Relaxed crystal structures

La5CuGeS4 (R3m), relaxed in r2SCAN:
{"group": "R3m", "cell": {"a": 4.201, "c": 53.307}, "sites": [["La", "3a", 0, 0, 0], ["La", "3a", 0, 0, 0.7297], ["La", "3a", 0, 0, 0.2702], ["La", "3a", 0, 0, 0.461], ["La", "3a", 0, 0, 0.5388], ["S", "3a", 0, 0, 0.3649], ["S", "3a", 0, 0, 0.6351], ["S", "3a", 0, 0, 0.0946], ["S", "3a", 0, 0, 0.9056], ["Cu", "3a", 0, 0, 0.1677], ["Ge", "3a", 0, 0, 0.832]]}

Ag6NiGe2O6 (P-31m), relaxed in r2SCAN:
{"group": "P-31m", "cell": {"a": 5.054, "c": 8.801}, "sites": [["Ni", "1a", 0, 0, 0], ["Ge", "2c", "1/3", "2/3", 0], ["O", "6k", 0.3556, 0, 0.113], ["Ag", "6k", 0.3327, 0, 0.3721]]}

Ag6Mg3Ge4O12 (C2/m), relaxed in r2SCAN:
{"group": "C2/m", "cell": {"a": 5.059, "b": 8.68, "c": 14.091, "beta": 103.42}, "sites": [["Mg", "2a", 0, 0, 0], ["Mg", "4i", 0.7924, 0, 0.1814], ["Ge", "8j", 0.7943, 0.3319, 0.178], ["O", "4i", 0.3757, 0, 0.1022], ["O", "8j", 0.9316, 0.1705, 0.1049], ["O", "4i", 0.2036, 0, 0.2535], ["O", "8j", 0.6604, 0.178, 0.2501], ["Ag", "4i", 0.2814, 0, 0.4176], ["Ag", "8j", 0.7809, 0.1663, 0.4178]]}

CaAg6Mg2Ge4O12 (C2/m), relaxed in r2SCAN:
{"group": "C2/m", "cell": {"a": 5.054, "b": 8.711, "c": 14.674, "beta": 102.34}, "sites": [["Ca", "2a", 0, 0, 0], ["Mg", "4i", 0.8094, 0, 0.1963], ["Ge", "8j", 0.8106, 0.3324, 0.1922], ["O", "4i", 0.4032, 0, 0.1209], ["O", "8j", 0.9476, 0.1742, 0.1221], ["O", "4i", 0.2135, 0, 0.2633], ["O", "8j", 0.6736, 0.1787, 0.2618], ["Ag", "4i", 0.285, 0, 0.4213], ["Ag", "8j", 0.7848, 0.1664, 0.4215]]}

BaAg6Mg2Ge4O12 (C2/m), relaxed in r2SCAN:
{"group": "C2/m", "cell": {"a": 5.052, "b": 8.749, "c": 15.373, "beta": 101.24}, "sites": [["Ba", "2a", 0, 0, 0], ["Mg", "4i", 0.8261, 0, 0.2113], ["Ge", "8j", 0.8271, 0.3328, 0.2077], ["O", "4i", 0.4278, 0, 0.1402], ["O", "8j", 0.9657, 0.1771, 0.1409], ["O", "4i", 0.2244, 0, 0.2743], ["O", "8j", 0.6867, 0.1789, 0.2741], ["Ag", "4i", 0.2891, 0, 0.4252], ["Ag", "8j", 0.7891, 0.1665, 0.4255]]}

Ag6MgGe2O6 (P-31m), relaxed in r2SCAN:
{"group": "P-31m", "cell": {"a": 5.066, "c": 8.79}, "sites": [["Mg", "1a", 0, 0, 0], ["Ge", "2c", "1/3", "2/3", 0], ["O", "6k", 0.3571, 0, 0.113], ["Ag", "6k", 0.333, 0, 0.3723]]}

BaAg6Al4Ge2O12 (C2/m), relaxed in r2SCAN:
{"group": "C2/m", "cell": {"a": 4.952, "b": 8.578, "c": 15.422, "beta": 102.7}, "sites": [["Ba", "2a", 0, 0, 0], ["Ge", "4i", 0.7988, 0, 0.2079], ["Al", "8j", 0.8011, 0.3325, 0.2085], ["O", "4i", 0.4227, 0, 0.143], ["O", "8j", 0.9217, 0.1647, 0.1426], ["O", "4i", 0.1751, 0, 0.2721], ["O", "8j", 0.6781, 0.1658, 0.2718], ["Ag", "4i", 0.2814, 0, 0.424], ["Ag", "8j", 0.7814, 0.1666, 0.4242]]}

SrAg6Al4Ge2O12 (C2/m), relaxed in r2SCAN:
{"group": "C2/m", "cell": {"a": 4.945, "b": 8.57, "c": 15.051, "beta": 102.96}, "sites": [["Sr", "2a", 0, 0, 0], ["Ge", "4i", 0.7941, 0, 0.2002], ["Al", "8j", 0.7968, 0.3325, 0.2008], ["O", "4i", 0.4153, 0, 0.1336], ["O", "8j", 0.9172, 0.1638, 0.1331], ["O", "4i", 0.1718, 0, 0.2666], ["O", "8j", 0.6745, 0.1659, 0.2657], ["Ag", "4i", 0.2802, 0, 0.422], ["Ag", "8j", 0.7801, 0.1666, 0.4222]]}

Ag6Al2GeO6 (P-31m), relaxed in r2SCAN:
{"group": "P-31m", "cell": {"a": 4.979, "c": 8.765}, "sites": [["Ge", "1a", 0, 0, 0], ["Al", "2c", "1/3", "2/3", 0], ["O", "6k", 0.3312, 0, 0.1093], ["Ag", "6k", 0.3333, 0, 0.3703]]}

SrAg6Al4Ge2O12 (Cm), relaxed in r2SCAN:
{"group": "Cm", "cell": {"a": 4.945, "b": 8.57, "c": 15.029, "beta": 102.66}, "sites": [["Sr", "2a", -0.0005, 0, 0.0001], ["Ge", "2a", 0.7907, 0, 0.2002], ["Ge", "2a", 0.5241, 0, 0.7999], ["Al", "4b", 0.7935, 0.3325, 0.2008], ["Al", "4b", 0.526, 0.3325, 0.7993], ["O", "2a", 0.4129, 0, 0.1336], ["O", "2a", 0.2351, 0, 0.8666], ["O", "4b", 0.915, 0.1637, 0.1331], ["O", "4b", 0.7378, 0.1637, 0.8671], ["O", "2a", 0.1673, 0, 0.2666], ["O", "2a", 0.8123, 0, 0.7335], ["O", "4b", 0.6701, 0.1659, 0.2657], ["O", "4b", 0.3162, 0.1659, 0.7345], ["Ag", "2a", 0.2733, 0, 0.422], ["Ag", "2a", 0.7103, 0, 0.5781], ["Ag", "4b", 0.7734, 0.1665, 0.4223], ["Ag", "4b", 0.2108, 0.1665, 0.5779]]}

SrAg6Al4Ge2O12 (Cm), relaxed in r2SCAN:
{"group": "Cm", "cell": {"a": 4.952, "b": 8.575, "c": 15.293, "beta": 102.64}, "sites": [["Sr", "2a", 0.0032, 0, 0.0188], ["Al", "2a", 0.789, 0, 0.2007], ["Al", "2a", 0.53, 0, 0.8001], ["Al", "4b", 0.7943, 0.3316, 0.2007], ["Ge", "4b", 0.531, 0.3331, 0.8005], ["O", "2a", 0.4105, 0, 0.1346], ["O", "2a", 0.2371, 0, 0.8667], ["O", "4b", 0.9164, 0.1647, 0.1346], ["O", "4b", 0.7445, 0.1662, 0.8663], ["O", "2a", 0.1699, 0, 0.2659], ["O", "2a", 0.8233, 0, 0.7362], ["O", "4b", 0.6693, 0.1667, 0.2651], ["O", "4b", 0.3202, 0.1676, 0.7371], ["Ag", "2a", 0.2672, 0, 0.4094], ["Ag", "2a", 0.7041, 0, 0.5632], ["Ag", "4b", 0.7668, 0.1665, 0.4094], ["Ag", "4b", 0.2041, 0.1666, 0.5628]]}
